Relaxed structures from a DFT study of randomly placed interstitial O atoms in Mo (Im-3m); 12.0 per 100 lattice sites

They can include metastable forms, forms that only their symmetry keeps from distorting, and reference structures, such as a clean host or a free molecule. Many lattices were held, and may come from another functional. Learned potentials proposed many of the starting structures, and made any amorphous part.

A periodic cell (200 Mo and 24 O atoms), relaxed in PBEsol with the lattice free:
224
Lattice="-3.2469 -6.3213 -12.6123 3.2 -12.6526 6.3231 -14.6025 -1.6282 4.7523" pbc="T T T"
Mo -4.919 -7.914 -11.033
Mo -3.341 -9.475 -9.487
Mo -6.53 -6.339 -9.481
Mo -6.471 -9.458 -9.443
Mo -3.572 -6.239 -9.424
Mo -1.698 -14.23 -8.026
Mo -4.932 -11.031 -7.904
Mo -1.757 -11.028 -7.906
Mo -14.293 -8.153 -7.93
Mo -4.908 -7.902 -7.878
Mo -1.771 -7.898 -7.92
Mo -8.065 -11.034 -7.813
Mo -8.06 -7.891 -7.842
Mo -4.845 -4.745 -7.798
Mo -11.393 -11.14 -7.469
Mo -11.205 -7.938 -7.474
O -16.193 -7.668 -7.331
Mo -16.278 -9.666 -6.462
Mo -3.329 -15.806 -6.403
Mo -3.391 -12.632 -6.402
Mo -6.569 -15.811 -6.315
Mo -6.489 -12.641 -6.327
Mo -6.487 -9.507 -6.297
Mo -3.312 -9.512 -6.322
Mo -3.284 -6.379 -6.32
Mo -6.437 -6.35 -6.287
Mo -13.038 -12.564 -6.187
Mo -9.719 -12.638 -6.235
Mo -12.984 -9.538 -6.189
Mo -9.596 -9.512 -6.191
Mo -9.623 -6.397 -6.19
Mo -12.734 -6.421 -6.122
Mo -1.89 -14.225 -5.114
O -16.256 -8.314 -4.912
Mo -8.077 -17.398 -4.804
Mo -14.99 -14.26 -4.79
Mo -4.888 -14.242 -4.779
Mo -4.86 -11.088 -4.752
Mo -1.695 -11.09 -4.767
Mo -4.869 -7.964 -4.75
Mo -1.692 -7.988 -4.754
Mo -4.909 -17.356 -4.744
Mo -1.876 -17.429 -4.738
O -0.002 -15.181 -4.732
Mo -8.008 -14.274 -4.741
Mo -10.999 -14.244 -4.7
O -12.994 -14.035 -4.693
Mo -14.737 -11.105 -4.725
Mo -8.03 -11.111 -4.674
Mo -8.018 -7.933 -4.705
Mo -8.055 -4.773 -4.74
Mo -4.91 -4.753 -4.723
Mo -1.815 -4.796 -4.706
Mo -14.334 -7.984 -4.575
Mo -11.326 -11.035 -4.526
Mo -11.201 -7.911 -4.521
Mo -6.444 -18.868 -3.204
Mo -3.313 -15.862 -3.16
Mo -6.465 -15.781 -3.233
O -1.513 -14.157 -3.153
O -8.064 -12.825 -3.243
Mo -3.163 -12.714 -3.186
Mo -0.058 -12.589 -3.175
Mo -3.253 -9.64 -3.161
Mo -6.371 -9.535 -3.154
Mo -0.085 -9.523 -3.173
Mo -3.209 -6.702 -3.207
Mo -6.439 -6.353 -3.184
O -3.419 -4.745 -3.244
Mo -9.558 -19.359 -3.104
O -10.376 -17.575 -3.085
Mo -13.03 -16.129 -3.135
Mo -9.716 -15.703 -3.111
Mo -6.113 -12.682 -3.121
Mo -13.102 -12.462 -3.129
Mo -9.332 -9.5 -3.08
O -11.336 -9.437 -3.058
Mo -13.002 -6.367 -3.054
Mo -9.606 -6.333 -3.141
Mo -6.511 -3.133 -3.143
Mo -3.366 -2.778 -3.114
Mo -9.997 -12.555 -3.019
Mo -13.329 -9.511 -3.043
Mo -16.295 -6.321 -3.002
Mo -0.054 -15.774 -2.791
O -13.035 -14.303 -2.297
Mo -14.713 -17.479 -1.894
O -6.529 -17.245 -1.808
Mo -7.999 -4.689 -1.71
Mo -4.571 -17.418 -1.554
Mo -14.925 -14.213 -1.647
Mo -14.735 -11.118 -1.552
Mo -4.793 -11.098 -1.621
Mo -1.686 -11.076 -1.551
Mo -1.7 -7.986 -1.571
Mo -7.979 -7.861 -1.606
Mo -4.847 -7.897 -1.61
Mo -11.292 -4.817 -1.558
Mo -4.837 -4.659 -1.613
Mo -11.215 -14.328 -1.464
Mo -8.108 -14.267 -1.519
Mo -4.836 -14.28 -1.538
Mo -11.406 -7.995 -1.465
Mo -14.752 -7.948 -1.489
Mo -14.689 -4.833 -1.516
Mo -1.644 -4.795 -1.53
Mo -1.705 -1.547 -1.529
Mo -11.453 -17.482 -1.392
Mo -8.433 -17.502 -1.366
Mo -11.436 -11.113 -1.389
Mo -8.29 -10.968 -1.272
Mo -1.741 -14.213 -1.18
O -11.4 -6.382 -0.151
Mo -6.339 -9.137 -0.103
Mo -9.378 -6.249 -0.147
Mo -6.326 -6.159 -0.097
Mo -9.632 -3.204 -0.061
Mo -6.405 -3.094 -0.06
Mo -6.515 -15.965 0.005
Mo -6.523 -12.993 0.034
Mo -13.051 -12.699 0.048
Mo -0.393 -9.566 0.001
Mo -9.773 -9.524 0.05
Mo -3.418 -9.505 -0.013
Mo -13.408 -6.489 0.001
Mo -3.253 -6.325 -0.01
Mo -0.076 -6.317 0.006
Mo -0.124 -3.185 -0.014
Mo -3.274 -3.114 0.001
Mo -13.542 -18.639 0.051
Mo -9.688 -15.861 0.104
Mo -12.865 -15.769 0.135
Mo -3.294 -15.829 0.1
Mo -0.081 -15.786 0.134
Mo -9.842 -12.75 0.088
Mo -3.413 -12.645 0.06
Mo -13.133 -9.595 0.065
Mo -12.947 -3.375 0.062
O -11.56 -18.77 0.221
Mo -0.389 -12.63 0.167
O -6.837 -11.033 0.306
Mo -7.904 -4.66 1.281
Mo -7.976 -1.516 1.305
Mo -2.042 -7.897 1.502
Mo -7.805 -7.556 1.523
O -9.839 -7.466 1.457
Mo -8.113 -14.412 1.623
Mo -11.334 -14.315 1.628
Mo -4.934 -14.291 1.594
Mo 1.551 -14.258 1.641
Mo -11.394 -11.176 1.65
Mo -5.011 -11.061 1.588
Mo -1.815 -11.064 1.587
Mo -14.772 -8.049 1.634
Mo -4.933 -7.794 1.609
Mo -14.988 -4.789 1.603
Mo -10.962 -4.739 1.579
Mo -4.813 -4.667 1.571
Mo -1.72 -4.715 1.587
Mo -4.833 -1.518 1.577
Mo -8.102 -17.496 1.692
Mo -1.776 -14.17 1.731
Mo -8.282 -11.457 1.728
Mo -11.767 -8.155 1.694
O -0.057 -7.761 1.699
O -12.966 -4.887 1.712
Mo -11.436 -17.394 1.753
O -8.386 -9.47 1.825
Mo -13.036 -12.755 2.969
Mo 0.322 -9.529 3.034
Mo -6.505 -15.874 3.144
Mo -3.681 -9.492 3.134
Mo -0.172 -6.237 3.133
Mo -13.018 -3.399 3.145
Mo -9.715 -15.955 3.245
Mo -9.738 -12.841 3.242
Mo -6.538 -12.735 3.206
Mo -3.388 -12.611 3.19
Mo -0.07 -12.535 3.176
Mo -13.037 -9.588 3.203
Mo -6.681 -9.471 3.231
Mo -13.075 -6.441 3.216
Mo -3.352 -6.263 3.17
Mo -6.484 -6.233 3.226
O -7.728 -4.442 3.241
Mo -9.796 -3.428 3.216
Mo -6.247 -3.01 3.171
O -8.195 -2.119 3.213
Mo -12.977 -15.818 3.258
Mo -9.823 -9.562 3.316
O -1.673 -9.444 3.29
Mo -9.788 -6.476 3.304
O -13.011 -14.053 4.579
O -13.006 -11.541 4.64
Mo -4.875 -14.222 4.678
Mo -4.965 -11.067 4.733
Mo 1.552 -11.086 4.702
Mo -1.712 -11.015 4.728
Mo -11.417 -7.911 4.722
Mo -4.92 -7.875 4.746
Mo -1.731 -7.855 4.733
Mo -11.047 -14.448 4.826
Mo -8.009 -14.363 4.758
Mo -1.703 -14.13 4.776
Mo -8.044 -11.162 4.779
Mo -11.055 -11.102 4.793
Mo -8.085 -7.855 4.782
Mo -11.348 -4.861 4.777
Mo -6.467 -12.715 6.304
Mo 2.926 -12.669 6.317
Mo -3.27 -12.59 6.275
Mo -0.133 -12.605 6.298
O -9.619 -11.153 6.276
Mo -12.676 -9.542 6.297
Mo -6.467 -9.488 6.322
Mo -13.09 -6.355 6.283
Mo -12.972 -12.788 6.441
Mo -9.648 -9.166 6.396
Mo -9.677 -13.159 6.473
Mo -11.234 -11.257 7.835
Mo -8.103 -11.175 7.805
Mo -8.007 -14.408 7.922
Mo -11.419 -14.365 7.968
Mo -9.773 -12.988 9.552

A periodic cell (200 Mo and 24 O atoms), relaxed in PBEsol with the lattice free:
224
Lattice="-0.0207 -6.3425 -12.9723 -12.5268 -6.3533 3.2279 -6.2948 12.7358 -6.5216" pbc="T T T"
Mo -6.295 6.533 -19.101
Mo -7.878 4.843 -17.78
Mo -12.707 3.258 -16.534
Mo -12.617 0.226 -16.279
Mo -6.276 3.519 -16.338
Mo -15.69 0.146 -16.106
O -5.735 1.597 -16.059
Mo -6.304 6.454 -16.096
Mo -9.485 3.288 -16.045
Mo -9.467 0.245 -15.912
Mo -7.559 1.497 -14.956
O -7.973 6.264 -14.789
Mo -10.958 -1.729 -14.652
Mo -7.82 -1.63 -14.706
Mo -4.686 -1.628 -14.645
Mo -14.118 -1.465 -14.65
Mo -17.241 -1.443 -14.605
Mo -14.235 1.661 -14.601
Mo -11.255 2.159 -14.58
O -12.583 3.778 -14.57
Mo -17.273 1.737 -14.533
Mo -10.937 5.039 -14.532
O -10.836 0.246 -14.362
Mo -4.587 1.524 -14.365
Mo -7.776 4.355 -14.337
Mo -15.628 -3.125 -13.439
Mo -9.407 -3.131 -13.193
O -7.877 2.511 -13.241
Mo -6.237 -3.179 -13.088
Mo -12.552 -3.017 -13.088
Mo -3.107 -3.162 -13.027
Mo -6.166 -0.045 -13.019
Mo -3.081 -0.03 -13.002
Mo -15.692 0.13 -12.989
Mo -12.59 0.123 -12.955
Mo -15.728 3.249 -12.956
Mo -9.452 6.438 -13.017
Mo -6.228 6.37 -12.962
Mo -3.193 -6.26 -12.895
Mo -9.4 0.079 -12.88
Mo -5.977 3.175 -12.829
Mo -9.723 3.271 -12.841
Mo -12.724 3.244 -12.606
Mo -14.107 -7.863 -11.767
Mo -7.832 -1.537 -11.759
Mo -7.836 -4.731 -11.615
Mo -10.998 -4.647 -11.554
Mo -7.871 -7.88 -11.468
Mo -14.102 -4.663 -11.521
O -15.657 -2.916 -11.462
Mo -7.964 4.895 -11.537
Mo -7.858 8.032 -11.458
Mo -10.95 -7.864 -11.402
Mo -4.722 -4.698 -11.406
Mo -4.722 -1.593 -11.397
Mo -17.192 -1.461 -11.373
Mo -14.108 -1.479 -11.401
Mo -10.994 -1.508 -11.45
Mo -17.239 1.646 -11.351
Mo -4.638 4.808 -11.391
Mo -1.606 -4.698 -11.268
Mo -4.657 1.499 -11.3
Mo -14.137 1.608 -11.31
Mo -7.854 1.64 -11.297
Mo -11.059 4.854 -11.286
Mo -11.007 1.644 -11.221
Mo -14.19 4.769 -11.223
Mo -4.614 -7.924 -11.081
Mo -1.611 -1.632 -10.999
Mo -12.521 -6.133 -10.245
Mo -9.44 -3.141 -10.163
Mo -9.448 -6.325 -10.053
Mo -6.306 -6.278 -10.126
Mo -9.431 6.598 -9.951
Mo -6.285 9.558 -9.855
Mo -9.466 -9.426 -9.764
O -14.134 -8.066 -9.781
Mo -6.252 -3.183 -9.842
Mo -12.487 -3.101 -9.816
Mo -6.285 -0.098 -9.751
O -7.081 4.703 -9.766
Mo -6.303 6.562 -9.788
Mo -12.522 -9.528 -9.707
Mo -3.166 -6.285 -9.703
Mo -3.171 -3.144 -9.75
O -7.849 -1.696 -9.744
Mo -15.659 0.011 -9.715
Mo -12.521 0.006 -9.749
Mo -9.417 -0.045 -9.726
Mo -3.158 -0.023 -9.747
Mo -6.207 2.906 -9.726
Mo -15.695 3.148 -9.742
Mo -9.422 3.049 -9.634
Mo -12.569 3.167 -9.623
Mo -12.558 6.392 -9.587
Mo -15.547 -3.228 -9.482
O -9.223 5.014 -8.674
Mo -7.891 -4.99 -8.541
O -12.253 -6.219 -8.265
Mo -10.799 -4.773 -8.264
Mo -4.56 4.754 -8.305
Mo -14.01 -4.742 -8.236
O -9.139 -3.419 -8.198
Mo -14.054 -1.581 -8.156
Mo -4.687 1.497 -8.162
Mo -17.249 1.59 -8.173
Mo -17.292 4.707 -8.236
Mo -4.757 7.979 -8.195
Mo -7.835 8.076 -8.193
Mo -10.931 -7.849 -8.1
Mo -8.128 -7.818 -8.079
O -6.469 -6.509 -8.115
Mo -4.763 -4.643 -8.143
Mo -1.571 -4.486 -8.065
Mo -10.998 -1.56 -8.118
Mo -4.736 -1.601 -8.119
Mo -7.847 1.515 -8.094
Mo -14.097 1.567 -8.142
Mo -10.963 1.568 -8.106
Mo -14.149 4.739 -8.099
Mo -11.15 4.725 -8.094
Mo -11.049 7.971 -8.097
O -9.59 9.543 -8.09
Mo -1.597 -1.522 -8.028
Mo -7.445 4.643 -7.793
Mo -7.847 -1.511 -7.74
Mo -9.344 6.263 -6.886
O -5.699 4.764 -6.659
Mo -3.203 -3.163 -6.589
Mo -12.529 -0.046 -6.58
Mo -15.669 3.008 -6.632
Mo -6.286 6.695 -6.599
O -7.86 -4.724 -6.503
Mo -15.638 -3.207 -6.536
Mo -12.486 -3.18 -6.545
Mo -6.304 -3.172 -6.472
Mo -0.021 -3.173 -6.506
Mo -6.289 -0.076 -6.491
Mo -15.658 -0.008 -6.545
Mo -3.163 -0.025 -6.527
Mo -9.402 3.051 -6.468
Mo -3.092 3.122 -6.518
Mo -12.539 3.184 -6.508
Mo -15.788 5.945 -6.542
Mo -12.475 6.378 -6.489
Mo -12.525 -9.488 -6.433
Mo -9.447 -0.023 -6.446
Mo -6.248 2.835 -6.41
Mo -6.338 9.644 -6.386
Mo -12.478 -6.377 -6.27
Mo -9.415 -6.331 -6.317
Mo -9.449 -3.188 -6.185
Mo -6.289 -6.359 -6.079
Mo -9.375 9.473 -6.062
Mo -14.088 -4.745 -5.247
O -15.791 4.419 -5.183
Mo -14.099 -1.641 -4.994
Mo -4.73 -1.599 -5.015
Mo -14.115 1.535 -4.972
Mo -4.727 8.017 -5.045
Mo -4.757 -4.741 -4.855
Mo -10.988 -1.648 -4.881
Mo -1.589 -1.572 -4.925
Mo -7.865 1.502 -4.883
Mo -10.999 1.579 -4.929
Mo -10.869 4.821 -4.899
O -9.149 6.195 -4.883
Mo -14.132 7.97 -4.911
Mo -7.944 8.012 -4.901
Mo -10.973 -7.944 -4.822
Mo -10.978 -4.783 -4.779
Mo -7.868 -1.617 -4.756
Mo -4.678 1.514 -4.821
Mo -7.859 4.593 -4.805
Mo -4.715 4.692 -4.844
Mo -13.858 4.891 -4.844
Mo -11.076 8.045 -4.82
Mo -17.668 4.893 -4.721
Mo -7.876 -4.819 -4.462
Mo -1.554 1.579 -4.517
Mo -3.123 -3.127 -3.597
O -12.618 1.6 -3.471
Mo -12.589 -0.375 -3.382
Mo -15.68 0.022 -3.356
Mo -15.726 3.216 -3.426
O -14.16 -4.793 -3.27
Mo -12.526 -3.347 -3.273
Mo -9.432 -0.043 -3.287
Mo -6.284 -0.031 -3.329
Mo -3.167 0.002 -3.303
Mo -6.249 3.032 -3.281
Mo -9.378 3.143 -3.325
Mo -12.461 3.561 -3.306
Mo -6.17 5.997 -3.328
Mo -12.509 -6.383 -3.235
Mo -9.411 -6.401 -3.156
Mo -6.306 -3.189 -3.245
Mo -3.158 3.128 -3.239
Mo -9.447 -3.174 -3.144
Mo -4.725 -1.563 -2.029
Mo -14.228 -1.589 -1.811
Mo -14.155 1.636 -1.809
Mo -10.989 -1.626 -1.706
Mo -7.861 -1.572 -1.669
Mo -10.94 1.58 -1.739
Mo -7.826 1.576 -1.739
Mo -4.68 1.575 -1.651
Mo -10.933 -4.837 -1.609
Mo -1.719 -1.78 -1.643
Mo -7.82 -4.776 -1.452
O -0.493 -0.242 -1.512
Mo -1.6 1.565 -1.505
O -12.76 -1.616 -0.384
Mo -12.52 -6.484 -0.232
Mo -6.288 0.019 -0.188
Mo -9.436 0.121 -0.171
Mo -12.549 0.357 -0.221
Mo -6.287 -3.165 -0.051
O -4.82 -1.454 -0.067
Mo -15.644 0.033 -0.135
O -9.32 -4.838 0.023
Mo -9.459 -2.851 -0.04
Mo -12.466 -3.512 0.142
Mo -10.909 -4.696 1.827

A periodic cell (200 Mo and 24 O atoms), relaxed in PBEsol with the lattice free:
224
Lattice="-0.0097 12.5072 6.4549 0.0001 6.2664 -12.9353 -15.9978 0.0095 0.005" pbc="T T T"
O -9.609 7.988 -11.758
Mo -1.579 7.56 -11.489
O -6.646 5.893 -11.288
O -12.691 6.104 -11.337
Mo -7.693 7.716 -11.302
Mo -11.512 7.768 -11.258
Mo -4.795 7.935 -11.284
Mo -14.608 7.873 -10.874
O -1.501 9.149 -10.28
Mo -9.567 9.362 -10.134
Mo -12.731 9.423 -9.876
Mo -6.459 9.397 -9.802
Mo -3.363 6.307 -9.7
Mo -3.41 9.481 -9.736
Mo -15.692 9.759 -9.673
O -14.575 11.471 -9.675
Mo -15.893 6.139 -9.629
Mo -9.563 6.206 -9.565
Mo -12.8 6.261 -9.305
Mo -6.386 6.305 -9.35
Mo -1.673 7.997 -8.468
Mo -8.364 10.939 -8.285
Mo -10.988 14.113 -8.336
O -9.993 9.697 -8.186
Mo -11.435 11.073 -8.152
Mo -8.1 4.722 -8.101
Mo -4.787 4.748 -8.112
Mo -10.822 7.821 -8.068
Mo -14.734 7.861 -8.071
Mo -7.892 7.896 -8.058
Mo -4.789 7.951 -8.058
Mo -4.545 11.022 -8.113
O -13.056 12.572 -8.091
Mo -7.989 14.07 -8.1
O -12.812 15.026 -8.122
Mo -11.189 4.689 -7.99
Mo -1.611 11.086 -7.964
Mo -14.623 14.11 -8
Mo -4.8 14.091 -7.992
Mo -14.354 4.649 -7.879
O -12.776 7.743 -7.765
O -6.492 11.208 -7.795
Mo -1.63 4.844 -7.714
Mo -14.335 10.955 -7.718
Mo -1.659 14.078 -7.716
O -1.594 6.791 -6.865
Mo -0.204 9.408 -6.756
Mo -9.671 12.584 -6.84
Mo -0.006 15.689 -6.751
Mo -9.602 6.351 -6.453
Mo -9.622 15.631 -6.487
Mo -12.819 3.138 -6.381
Mo -3.134 3.127 -6.383
Mo -3.446 6.312 -6.363
Mo -6.431 6.66 -6.45
Mo -3.224 9.457 -6.435
Mo -6.434 9.594 -6.414
Mo -3.3 15.659 -6.424
Mo -0.059 3.163 -6.336
Mo -15.761 6.238 -6.263
Mo -12.828 6.29 -6.294
Mo -12.749 9.381 -6.307
Mo -0.039 12.522 -6.318
Mo -6.369 12.61 -6.311
Mo -3.217 12.561 -6.307
Mo -6.457 15.618 -6.347
O -5.98 4.73 -6.243
Mo -9.595 9.446 -6.174
Mo -12.68 15.6 -6.214
Mo -12.815 12.522 -6.071
Mo -1.797 17.376 -5.198
Mo -11.433 4.737 -4.86
Mo -7.552 4.751 -4.915
Mo -8.035 14.061 -4.854
Mo -8.214 17.12 -4.87
Mo -4.797 17.277 -4.909
Mo -14.434 4.682 -4.763
Mo -1.667 7.722 -4.782
Mo -7.984 7.91 -4.804
Mo -4.804 7.908 -4.808
O -15.776 9.536 -4.838
Mo -1.6 10.935 -4.773
Mo -8.034 10.986 -4.758
Mo -4.757 11.005 -4.789
O -9.555 12.539 -4.841
Mo -4.815 14.125 -4.773
O -15.682 15.727 -4.788
Mo -14.243 17.17 -4.821
Mo -11.179 17.193 -4.796
Mo -4.658 4.666 -4.687
Mo -1.606 4.658 -4.681
Mo -11.142 7.85 -4.746
Mo -14.379 7.865 -4.738
Mo -14.307 11.011 -4.666
Mo -11.192 10.963 -4.738
Mo -1.594 14.011 -4.729
Mo -14.372 14.077 -4.653
Mo -11.211 14.114 -4.725
O -9.467 4.662 -4.611
Mo -6.374 9.454 -3.336
Mo -2.856 15.711 -3.256
O -1.275 17.003 -3.264
Mo -9.474 3.117 -3.24
Mo -6.341 3.086 -3.233
Mo -3.183 3.097 -3.196
Mo -0.052 3.099 -3.21
Mo -12.767 3.175 -3.238
Mo -0.014 6.245 -3.184
Mo -12.802 6.302 -3.244
Mo -9.562 6.262 -3.248
Mo -6.343 6.332 -3.225
Mo -3.174 6.259 -3.213
Mo -12.745 9.401 -3.18
Mo -3.189 9.399 -3.236
Mo -6.373 12.514 -3.188
Mo -3.141 12.525 -3.208
Mo -6.734 15.602 -3.232
Mo -9.705 15.65 -3.16
Mo -9.581 9.382 -3.144
Mo -15.996 12.523 -3.111
Mo -12.8 12.519 -3.061
Mo -12.768 15.621 -3.039
Mo -0.055 9.365 -2.9
O -4.776 15.516 -2.9
Mo -9.663 12.523 -2.843
Mo -15.878 15.541 -2.831
Mo -14.332 1.527 -1.98
Mo -11.14 1.549 -1.791
Mo -1.59 1.475 -1.814
Mo -7.961 1.564 -1.718
Mo -4.842 1.566 -1.713
Mo -14.338 4.674 -1.729
Mo -11.19 4.676 -1.688
Mo -7.91 4.715 -1.665
Mo -7.988 7.822 -1.679
Mo -4.776 7.814 -1.669
Mo -1.614 7.778 -1.676
Mo -4.786 4.697 -1.614
Mo -1.574 4.655 -1.574
Mo -14.371 7.808 -1.63
Mo -11.151 7.814 -1.645
Mo -14.378 10.944 -1.563
Mo -11.187 10.932 -1.556
Mo -7.99 10.937 -1.623
Mo -4.78 10.945 -1.649
Mo -1.629 10.939 -1.598
Mo -4.762 13.987 -1.557
Mo -8.008 14.053 -1.571
Mo -14.382 14.031 -1.498
Mo -11.157 14.091 -1.511
Mo -1.609 14.053 -1.512
Mo -6.363 9.36 -0.384
Mo -9.56 3.177 -0.225
Mo -12.733 6.269 -0.169
Mo -15.62 3.023 -0.115
Mo -12.647 3.093 -0.104
Mo -6.451 3.145 -0.069
Mo -6.375 6.248 -0.065
Mo -15.959 6.268 -0.08
Mo -9.537 6.268 -0.114
Mo -12.789 9.374 -0.083
Mo -3.198 9.366 -0.08
Mo -3.562 0.048 0.023
Mo -3.481 3.105 -0.044
Mo -3.237 6.251 -0.043
Mo -15.994 9.376 0.024
Mo -9.559 9.379 -0.024
Mo -6.371 12.381 -0.028
Mo -12.778 12.459 -0.007
Mo -3.233 12.468 0.018
Mo -0.073 12.477 0.022
Mo -6.385 15.308 -0.014
Mo -9.552 15.642 -0.016
O -14.177 1.519 0.055
Mo -9.514 12.47 0.112
O -1.526 3.374 0.2
Mo -1.589 7.823 1.248
Mo -14.268 4.721 1.293
Mo -11.169 4.698 1.424
O -12.774 13.914 1.444
Mo -7.95 4.714 1.476
Mo -14.355 7.839 1.465
Mo -11.133 7.826 1.47
Mo -14.447 10.92 1.543
Mo -4.832 4.764 1.581
Mo -1.64 4.856 1.617
Mo -7.973 7.804 1.56
Mo -4.834 7.802 1.568
O -6.312 9.347 1.606
Mo -11.126 10.902 1.557
Mo -7.96 10.919 1.589
Mo -4.78 10.883 1.614
Mo -1.645 10.932 1.554
Mo -7.86 14.017 1.595
Mo -4.781 14.007 1.603
Mo -14.751 14.071 1.569
Mo -10.808 14.075 1.623
Mo -1.715 14.06 1.603
Mo -12.613 6.273 2.833
Mo -12.812 9.392 2.904
Mo -9.555 6.274 2.982
Mo -12.746 12.451 3.035
Mo -0.031 9.372 3.112
Mo -0.032 12.445 3.149
Mo -6.377 12.465 3.142
Mo -6.408 6.244 3.209
Mo -3.237 6.303 3.204
Mo -0.186 6.382 3.241
O -1.709 7.911 3.233
Mo -9.535 9.353 3.184
Mo -9.505 12.457 3.191
Mo -3.25 12.473 3.17
Mo -3.216 9.386 3.269
Mo -6.365 9.321 3.594
Mo -14.401 10.926 4.623
Mo -1.629 10.925 4.722
Mo -11.119 10.957 4.746
Mo -8.014 10.916 4.85
Mo -4.822 10.909 4.817
Mo -12.669 12.346 6.002
Mo -6.437 12.493 6.146
O -1.566 12.49 6.179
Mo -9.619 12.503 6.295
Mo -15.574 12.449 6.377
